Relaxed crystal structures

KLiO2 (P63/mmc), relaxed in r2SCAN:
{"group": "P6_3/mmc", "cell": {"a": 3.404, "c": 10.159}, "sites": [["K", "2a", 0, 0, 0], ["Li", "2d", "1/3", "2/3", 0.75], ["O", "4f", "1/3", "2/3", 0.176]]}

KNaO2 (P63/mmc), relaxed in r2SCAN:
{"group": "P6_3/mmc", "cell": {"a": 3.804, "c": 9.75}, "sites": [["K", "2a", 0, 0, 0], ["Na", "2d", "1/3", "2/3", 0.75], ["O", "4f", "1/3", "2/3", 0.1714]]}
